Relaxed structures from a DFT study of La on Al's site in a stack of amorphous Al2O3 between TaN(001) electrodes with 4.8 more O per nm²

They can include metastable forms and reference structures, such as a clean host or a free molecule. Learned potentials proposed many of the starting structures, and made any amorphous part.

A periodic cell (Al73LaN65O123Ta65), relaxed in r2SCAN:
327
Lattice="11.2093 0 0 0 11.2093 0 0.498 0.6534 28.3626" pbc="T T T"
Ta 7.843 8.277 0.044
N 9.967 8.866 0.013
N 0.663 0.164 0.088
Ta 2.862 0.596 0.091
N 9.157 1.963 0.106
N 2.348 2.771 0.092
N 6.625 3.664 0.116
N 10.829 4.516 0.059
N 3.964 5.353 0.075
N 5.628 7.942 0.093
Ta 0.99 9.142 0.149
N 3.145 9.634 0.122
Ta 5.279 10.187 0.106
N 7.439 10.542 0.197
Ta 9.686 11.031 0.203
N 4.557 3.147 2.008
Ta 8.323 6.311 1.974
Ta 4.897 0.968 2.12
N 0.299 2.404 2.062
N 1.72 4.992 2.103
Ta 1.319 7.232 2.092
Ta 0.369 0.278 2.211
N 2.66 0.607 2.211
N 7.071 1.54 2.237
N 8.693 4.099 2.226
N 6.095 5.864 2.184
N 3.579 7.431 2.176
Ta 5.813 7.976 2.245
Ta 10.097 8.812 2.154
Ta 9.296 1.936 2.29
Ta 2.423 2.862 2.276
Ta 6.554 3.804 2.32
Ta 10.828 4.409 2.254
Ta 3.894 5.266 2.285
N 10.463 6.632 2.295
N 7.966 8.456 2.307
Ta 2.967 9.492 2.282
N 5.088 9.995 2.302
N 0.88 9.401 2.436
Ta 7.257 10.524 2.35
N 9.443 10.914 2.382
Ta 4.286 3.267 4.246
N 8.353 6.354 4.238
Ta 2.672 0.801 4.309
Ta 11.207 2.333 4.279
Ta 1.942 4.91 4.317
N 1.352 6.976 4.31
N 4.802 1.1 4.431
N 6.481 3.486 4.43
N 10.838 4.523 4.429
Ta 3.41 7.634 4.419
N 10.022 8.854 4.438
N 3.197 9.862 4.413
Ta 5.392 10.171 4.428
N 0.636 0.14 4.481
Ta 6.957 1.309 4.47
N 8.996 2.071 4.458
Ta 8.569 4.258 4.527
N 4.039 5.487 4.489
Ta 6.215 5.765 4.468
N 5.585 7.941 4.538
Ta 7.715 8.348 4.462
N 7.65 10.455 4.471
Ta 9.695 11.14 4.501
N 2.117 2.827 4.567
Ta 10.455 6.689 4.629
Ta 1.061 9.152 4.617
N 11.278 2.521 6.515
N 4.31 3.157 6.461
N 1.919 4.986 6.543
Ta 8.183 6.225 6.533
N 2.641 0.641 6.611
N 7.085 1.558 6.594
Ta 9.287 1.82 6.622
Ta 6.474 3.751 6.568
Ta 1.235 7.138 6.587
Ta 10.088 8.75 6.616
Ta 2.971 9.61 6.564
N 5.045 10.213 6.633
Ta 7.21 10.508 6.567
N 9.441 10.842 6.631
Ta 0.394 0.321 6.697
N 8.709 4.039 6.682
Ta 10.91 4.672 6.675
Ta 4.121 5.254 6.662
N 3.471 7.467 6.673
N 7.875 8.404 6.738
Ta 4.891 1.145 6.765
Ta 2.151 2.788 6.833
N 6.118 5.92 6.764
Ta 5.641 8.101 6.833
N 0.877 9.371 6.828
N 10.271 6.684 6.894
N 7.385 10.571 8.707
Ta 9.689 11.102 8.748
Ta 6.851 1.494 8.756
N 9.139 1.95 8.763
Ta 4.502 3.186 8.767
N 6.6 3.686 8.778
Ta 1.564 5.065 8.767
N 4.071 5.402 8.794
N 8.193 6.25 8.814
N 1.334 7.185 8.761
N 9.964 8.871 8.808
N 3 9.698 8.757
Ta 2.512 0.797 8.904
N 4.724 0.924 8.931
Ta 0.196 2.382 8.872
Ta 8.721 4.073 8.912
N 10.755 4.539 8.862
Ta 5.207 9.95 8.865
N 0.528 11.4 8.911
N 2.33 3.022 9.012
Ta 3.636 7.579 8.953
Ta 7.704 8.479 9.045
Ta 10.389 6.743 9.133
N 5.726 7.807 9.139
Ta 0.921 9.198 9.138
Ta 6.126 5.716 9.362
O 6.74 1.286 10.744
O 4.622 2.858 10.717
O 8.793 3.947 10.779
O 1.54 5.348 10.767
O 3.355 7.486 10.774
O 2.773 0.856 10.937
O 0.215 2.332 10.868
O 7.973 8.816 10.868
O 0.84 9.305 10.93
O 4.989 10.3 10.92
O 9.708 11.181 10.872
Al 4.8 1.013 10.979
O 10.38 6.578 10.994
O 6.194 5.349 11.141
La 2.551 3.415 11.506
Al 8.892 9.923 11.838
Al 10.713 1.082 11.857
Al 0.516 6.064 12.007
Al 7.756 1.599 12.139
Al 9.633 3.897 12.306
Al 3.196 6.896 12.413
Al 4.308 9.588 12.39
O 9.431 2.138 12.606
Al 0.888 9.249 12.74
O 4.449 1.016 12.774
Al 6.705 4.718 12.755
O 1.449 7.379 12.766
O 10.142 9.203 12.836
O 2.644 9.963 12.777
O 7.926 11.132 12.805
Al 2.498 0.604 12.88
O 6.673 2.842 12.873
O 11.238 4.512 12.943
O 3.329 5.234 12.939
O 4.544 7.892 12.942
O 0.56 11.389 13.011
O 8.462 4.862 13.193
O 7.047 7.025 13.204
O 2.023 2.352 13.395
Al 5.475 1.966 13.88
Al 6.044 8.278 13.907
Al 8.433 6.417 14.023
O 5.196 9.939 13.989
O 5.71 4.901 14.217
Al 0.668 3.509 14.437
Al 3.915 4.595 14.488
O 10.025 7.072 14.461
Al 9.923 8.972 14.6
O 7.864 9.105 14.555
Al 7.891 10.962 14.58
O 0.577 9.299 14.698
O 4.263 2.795 14.821
O 2.664 11.546 14.825
O 6.636 1.028 14.881
Al 0.354 11.419 14.947
O 9.687 11.011 14.997
O 0.583 1.951 15.249
O 2.214 4.111 15.223
Al 3.926 10.346 15.216
Al 2.575 2.134 15.375
O 10.574 4.226 15.58
Al 6.013 5.972 15.599
O 3.997 6.089 15.643
O 7.797 6.208 15.623
Al 10.761 5.978 15.696
O 5.815 7.855 15.672
O 1.24 6.511 15.807
O 3.148 8.828 15.8
Al 1.464 8.31 15.897
Al 7.642 8.756 16.337
O 9.56 8.984 16.492
Al 6.317 0.694 16.613
O 7.624 10.631 16.582
O 4.801 10.991 16.635
Al 2.539 5.303 16.664
Al 4.232 7.702 16.671
O 0.316 11.059 16.746
Al 9.67 10.979 16.94
Al 9.704 3.4 16.981
O 8.098 4.043 17.085
O 2.531 1.845 17.194
O 9.902 6.317 17.186
O 9.582 1.656 17.283
O 6.08 5.46 17.29
O 3.958 4.23 17.372
Al 8.061 5.887 17.482
O 6.258 2.029 17.607
O 0.825 8.353 17.552
O 7.563 7.678 17.699
Al 10.312 7.926 17.736
Al 6.503 3.691 17.841
O 1.521 4.285 17.78
Al 1.538 0.486 17.877
O 3.134 6.802 17.904
O 4.942 8.753 18.015
Al 4.287 10.409 18.291
Al 2.956 3.2 18.393
O 2.59 10.424 18.358
O 10.182 3.873 18.685
Al 4.63 5.336 18.702
O 9.563 10.872 18.797
Al 1.825 7.636 18.878
Al 6.329 8.053 18.896
Al 9.988 1.414 19.011
Al 0.486 4.689 19.074
O 0.551 1.287 19.228
O 8.062 5.479 19.28
O 9.856 8.195 19.344
O 5.818 4.125 19.416
O 0.579 6.404 19.356
O 5.572 6.673 19.587
O 3.284 4.626 19.718
O 7.242 9.296 19.67
O 5.093 11.139 19.678
O 3.082 1.973 19.859
Al 8.993 9.644 20.039
Al 9.011 4.233 20.168
O 9.21 2.286 20.374
O 0.925 3.768 20.54
Al 6.586 5.457 20.524
O 1.553 8.392 20.451
Al 1.445 2.067 20.551
Al 11.021 7.606 20.61
Al 6.443 10.499 20.757
Al 4.366 1.149 20.994
O 8.17 10.946 21.106
O 10.064 5.313 21.263
O 7.604 4.226 21.377
Al 3.654 4.342 21.386
O 9.993 9 21.5
Al 8.71 1.256 21.722
O 4.965 5.482 21.718
O 5.917 0.661 21.837
O 7.676 6.822 21.806
O 5.867 9.134 21.854
Al 0.608 4.895 21.976
O 3.532 11.044 21.988
O 4.221 2.772 22.069
O 0.581 6.809 22.098
O 1.382 1.42 22.167
Al 1.75 8.173 22.311
O 10.157 0.591 22.542
O 2.359 4.924 22.543
Al 9.073 6.084 22.577
O 3.525 8.134 22.585
O 1.077 9.836 22.665
Al 10.524 10.061 22.746
Al 6.874 7.998 22.815
Al 4.456 9.714 22.803
Al 4.366 6.59 22.933
O 7.716 2.051 22.954
O 11.149 3.552 22.983
Al 7.443 3.778 23.04
Al 2.106 11.21 23.01
Al 11.189 1.841 23.31
Al 6.503 0.776 23.511
O 8.772 4.722 23.697
Al 4.539 3.029 23.825
O 5.825 7.012 23.817
O 9.798 7.145 23.851
O 5.983 4.114 23.958
O 7.798 8.818 24.037
O 5.608 10.33 24.074
O 1.589 7.826 24.329
O 5.136 1.51 24.422
O 3.876 5.715 24.391
O 3.181 10.3 24.367
O 1.072 0.794 24.537
Al 2.304 4.915 24.525
O 10.338 9.774 24.492
O 9.983 2.29 24.631
O 2.889 3.176 24.561
Al 10.231 4.074 24.555
O 0.489 5.235 24.605
Al 11.339 6.931 24.73
O 7.785 11.419 24.673
Al 5.547 5.553 25.063
Al 9.232 8.404 25.068
Al 7.005 9.919 25.265
Al 4.513 11.29 25.324
Al 2.483 8.932 25.353
Al 8.87 1.297 25.517
Al 2.08 1.983 25.556
Al 11.307 10.757 25.586
O 9.546 4.526 26.21
O 10.571 7.579 26.201
O 5.006 4.181 26.309
O 2.292 5.411 26.342
O 6.475 6.359 26.341
O 3.801 8.323 26.336
O 3.298 1.012 26.359
O 0.867 2.835 26.431
O 8.208 9.123 26.399
O 1.365 9.858 26.38
O 7.743 2.175 26.499
O 5.752 10.646 26.462
O 10.092 11.621 26.486
Ta 9.297 4.676 27.978
Ta 4.926 3.858 28.081
Ta 2.336 5.624 28.123
N 8.723 6.749 28.084
N 5.402 1.776 28.213
Ta 6.689 6.503 28.175
Ta 3.952 8.148 28.195
Ta 7.452 2.104 28.327
Ta 0.547 2.946 28.281
Ta 10.716 7.375 28.277
N 1.792 7.646 28.296

A periodic cell (Al74N65O123Ta65), relaxed in r2SCAN:
327
Lattice="11.2093 0 0 0 11.2093 0 0.498 0.6534 28.3626" pbc="T T T"
N 9.964 8.864 0.03
N 0.668 0.158 0.092
Ta 2.86 0.589 0.1
N 9.158 1.962 0.124
N 2.344 2.769 0.098
N 6.618 3.661 0.125
N 10.832 4.509 0.07
N 3.96 5.348 0.087
N 5.621 7.934 0.1
Ta 7.835 8.277 0.054
N 3.148 9.627 0.119
Ta 5.275 10.183 0.116
Ta 0.995 9.138 0.16
N 7.44 10.538 0.213
Ta 9.689 11.031 0.215
N 4.554 3.131 2.015
Ta 8.318 6.303 1.977
Ta 4.893 0.948 2.127
N 0.294 2.378 2.089
N 1.721 4.987 2.106
Ta 1.303 7.223 2.102
Ta 0.362 0.254 2.211
N 2.657 0.603 2.22
N 8.696 4.091 2.225
N 6.093 5.856 2.199
N 3.564 7.429 2.196
Ta 10.088 8.798 2.171
N 7.065 1.532 2.25
Ta 9.291 1.923 2.309
Ta 2.419 2.859 2.277
Ta 6.552 3.795 2.339
Ta 10.828 4.39 2.273
Ta 3.893 5.255 2.297
N 10.452 6.618 2.309
Ta 5.815 7.966 2.252
N 7.962 8.448 2.32
Ta 2.962 9.494 2.279
N 5.088 9.979 2.324
Ta 7.252 10.519 2.366
N 9.438 10.905 2.398
N 0.875 9.383 2.45
Ta 4.28 3.258 4.241
N 8.341 6.339 4.238
Ta 2.661 0.76 4.316
Ta 11.197 2.323 4.309
Ta 1.918 4.884 4.316
N 1.339 6.964 4.329
N 4.788 1.079 4.444
Ta 3.391 7.617 4.444
N 10.022 8.854 4.45
N 3.204 9.838 4.421
N 0.617 0.128 4.49
Ta 6.941 1.302 4.489
N 8.979 2.067 4.463
N 6.462 3.474 4.472
Ta 8.55 4.252 4.513
N 10.82 4.52 4.463
N 4.025 5.464 4.503
Ta 6.21 5.742 4.493
N 5.582 7.924 4.542
Ta 7.718 8.326 4.479
Ta 5.392 10.153 4.457
N 7.642 10.438 4.486
Ta 9.676 11.132 4.523
N 2.112 2.792 4.555
Ta 1.059 9.15 4.634
Ta 10.448 6.688 4.655
N 4.362 3.084 6.431
N 1.855 5.005 6.539
Ta 8.188 6.21 6.544
N 2.632 0.627 6.648
N 7.071 1.558 6.608
Ta 9.254 1.804 6.614
N 0.117 2.478 6.563
Ta 6.399 3.729 6.627
Ta 1.214 7.128 6.601
Ta 10.059 8.666 6.626
Ta 2.922 9.587 6.565
Ta 7.206 10.516 6.585
Ta 0.377 0.325 6.712
N 8.659 4.016 6.684
Ta 10.899 4.543 6.736
Ta 4.056 5.224 6.681
N 3.463 7.447 6.67
N 5.025 10.146 6.663
N 9.441 10.804 6.65
Ta 4.893 1.051 6.793
Ta 2.264 2.85 6.788
N 6.094 5.884 6.787
Ta 5.63 8.067 6.847
N 7.85 8.389 6.761
N 10.291 6.572 6.918
N 0.83 9.35 6.852
N 7.354 10.562 8.742
Ta 6.788 1.472 8.765
N 9.076 1.913 8.771
Ta 4.336 3.226 8.754
N 6.519 3.655 8.811
Ta 1.625 4.843 8.787
N 4.002 5.389 8.821
N 8.173 6.221 8.83
N 1.334 7.056 8.786
N 9.935 8.819 8.826
N 2.983 9.647 8.761
Ta 9.657 11.072 8.76
Ta 2.462 0.719 8.941
Ta 11.29 2.349 8.947
Ta 8.696 4.043 8.921
N 10.746 4.493 8.921
Ta 3.594 7.54 8.942
Ta 5.183 9.946 8.902
N 0.483 11.354 8.93
N 4.659 0.962 8.963
N 2.178 2.8 8.995
Ta 10.407 6.714 9.12
N 5.688 7.789 9.138
Ta 7.673 8.441 9.051
Ta 0.88 9.113 9.135
Ta 6.103 5.667 9.361
O 6.592 1.347 10.77
O 11.226 2.323 10.837
O 4.196 2.98 10.842
O 8.703 3.911 10.797
O 3.346 7.392 10.768
O 2.738 0.711 10.885
O 1.752 4.899 10.91
O 7.958 8.768 10.882
O 0.848 9.224 10.933
O 4.953 10.287 10.919
O 9.671 11.153 10.874
Al 4.674 1.076 10.975
O 10.517 6.457 10.974
O 6.154 5.342 11.153
Al 2.861 3.735 11.754
Al 8.875 9.889 11.836
Al 10.63 1.076 11.879
Al 0.639 5.873 11.939
Al 7.69 1.601 12.123
Al 9.592 3.882 12.298
Al 3.27 6.819 12.395
Al 4.263 9.605 12.394
O 9.353 2.128 12.633
O 1.514 7.228 12.737
Al 0.935 9.126 12.721
Al 2.454 0.743 12.755
O 4.409 1.004 12.759
Al 6.697 4.71 12.753
O 3.457 5.088 12.85
O 10.17 9.211 12.819
O 2.604 9.976 12.801
O 7.9 11.121 12.776
O 2.089 2.63 12.913
O 6.617 2.85 12.868
O 11.169 4.518 12.95
O 4.531 7.891 12.947
O 0.574 0.314 12.998
O 8.442 4.867 13.194
O 7.037 7.035 13.212
Al 5.446 1.937 13.857
Al 6.042 8.303 13.89
Al 8.442 6.429 14.007
O 5.184 9.951 13.97
O 5.739 4.892 14.246
Al 0.765 3.558 14.29
Al 3.97 4.561 14.51
O 10.032 7.086 14.455
O 7.891 9.124 14.533
Al 9.949 8.98 14.581
Al 7.916 10.981 14.555
O 0.606 9.279 14.658
O 2.673 0.436 14.77
O 6.634 1.025 14.846
O 4.261 2.763 14.839
Al 0.426 11.464 14.884
O 9.725 11.046 14.965
O 0.773 2.005 15.081
O 2.265 4.129 15.18
Al 3.904 10.396 15.167
Al 2.623 2.164 15.495
O 10.641 4.219 15.559
Al 6.038 6.007 15.587
O 4.005 6.112 15.601
O 7.818 6.246 15.618
Al 10.781 5.976 15.666
O 5.829 7.882 15.66
O 1.26 6.522 15.791
O 3.155 8.87 15.783
Al 1.482 8.318 15.882
Al 7.67 8.773 16.313
O 9.591 9.013 16.47
Al 6.324 0.705 16.58
Al 2.553 5.337 16.645
Al 4.247 7.744 16.648
O 7.642 10.653 16.551
O 4.786 11.029 16.605
O 0.366 11.126 16.689
Al 9.71 11.014 16.899
Al 9.741 3.44 16.956
O 8.129 4.071 17.064
O 9.64 1.691 17.246
O 9.929 6.328 17.165
O 2.541 1.867 17.256
O 6.094 5.478 17.273
O 3.963 4.25 17.352
Al 8.087 5.912 17.47
O 0.842 8.382 17.532
O 6.29 2.049 17.567
O 7.587 7.703 17.686
Al 10.332 7.941 17.714
Al 6.54 3.708 17.823
O 1.54 4.318 17.77
Al 1.546 0.492 17.901
O 3.15 6.835 17.874
O 4.963 8.784 17.997
Al 4.301 10.436 18.275
Al 2.972 3.252 18.428
O 2.603 10.431 18.359
O 10.201 3.889 18.674
Al 4.666 5.355 18.678
O 9.584 10.902 18.756
Al 1.844 7.669 18.863
Al 6.348 8.078 18.878
Al 10 1.447 18.989
Al 0.496 4.72 19.062
O 0.56 1.296 19.237
O 8.081 5.498 19.268
O 0.594 6.435 19.336
O 9.878 8.227 19.321
O 5.843 4.14 19.394
O 5.594 6.693 19.568
O 3.317 4.652 19.708
O 7.256 9.319 19.656
O 5.103 11.164 19.669
O 3.092 2.003 19.878
Al 9.009 9.677 20.012
Al 9.024 4.249 20.162
O 9.22 2.307 20.358
O 1.572 8.417 20.441
O 0.945 3.792 20.525
Al 6.603 5.48 20.518
Al 1.452 2.086 20.56
Al 11.04 7.641 20.595
Al 6.455 10.517 20.748
Al 4.376 1.167 21.003
O 8.184 10.978 21.072
O 10.076 5.321 21.258
O 7.613 4.243 21.369
Al 3.67 4.36 21.386
O 10.006 9.03 21.48
Al 8.722 1.278 21.711
O 4.981 5.504 21.708
O 5.928 0.67 21.836
O 7.688 6.836 21.801
O 5.883 9.15 21.849
Al 0.617 4.909 21.974
O 3.542 11.06 21.991
O 4.239 2.793 22.074
O 0.591 6.827 22.078
O 1.39 1.433 22.172
Al 1.762 8.186 22.311
O 10.163 0.606 22.537
O 2.369 4.937 22.535
Al 9.088 6.099 22.572
O 3.538 8.146 22.583
O 1.086 9.848 22.663
Al 10.532 10.075 22.744
Al 6.886 8.012 22.815
Al 4.469 9.728 22.803
O 7.724 2.067 22.944
Al 4.38 6.602 22.934
O 11.155 3.561 22.976
Al 7.451 3.795 23.034
Al 2.115 11.22 23.016
Al 11.195 1.851 23.314
Al 6.513 0.79 23.513
O 8.782 4.737 23.692
Al 4.547 3.044 23.835
O 5.837 7.024 23.818
O 9.812 7.162 23.845
O 5.994 4.126 23.96
O 7.809 8.832 24.038
O 5.618 10.343 24.075
O 1.597 7.833 24.324
O 5.143 1.521 24.424
O 3.886 5.718 24.386
O 3.19 10.306 24.37
O 1.078 0.802 24.54
Al 2.311 4.925 24.53
O 10.346 9.786 24.491
O 9.988 2.301 24.633
O 2.89 3.184 24.563
Al 10.235 4.085 24.559
O 0.495 5.246 24.598
Al 11.346 6.942 24.738
O 7.794 11.434 24.673
Al 5.554 5.558 25.071
Al 9.24 8.415 25.074
Al 7.014 9.932 25.271
Al 4.522 11.3 25.329
Al 2.49 8.939 25.355
Al 8.88 1.306 25.528
Al 2.084 1.992 25.565
Al 11.314 10.763 25.593
O 9.553 4.528 26.218
O 10.572 7.585 26.204
O 5.008 4.181 26.313
O 2.295 5.416 26.344
O 6.477 6.362 26.348
O 3.8 8.317 26.34
O 3.303 1.019 26.362
O 0.866 2.835 26.442
O 8.212 9.131 26.404
O 1.369 9.858 26.384
O 7.751 2.175 26.514
O 5.758 10.652 26.466
O 10.1 11.626 26.493
Ta 9.298 4.678 27.989
Ta 4.93 3.851 28.088
Ta 2.33 5.619 28.128
N 8.721 6.752 28.085
N 5.401 1.771 28.222
Ta 6.691 6.498 28.184
Ta 3.949 8.146 28.199
Ta 7.451 2.098 28.341
Ta 0.549 2.941 28.295
Ta 10.716 7.368 28.292
N 1.792 7.642 28.306
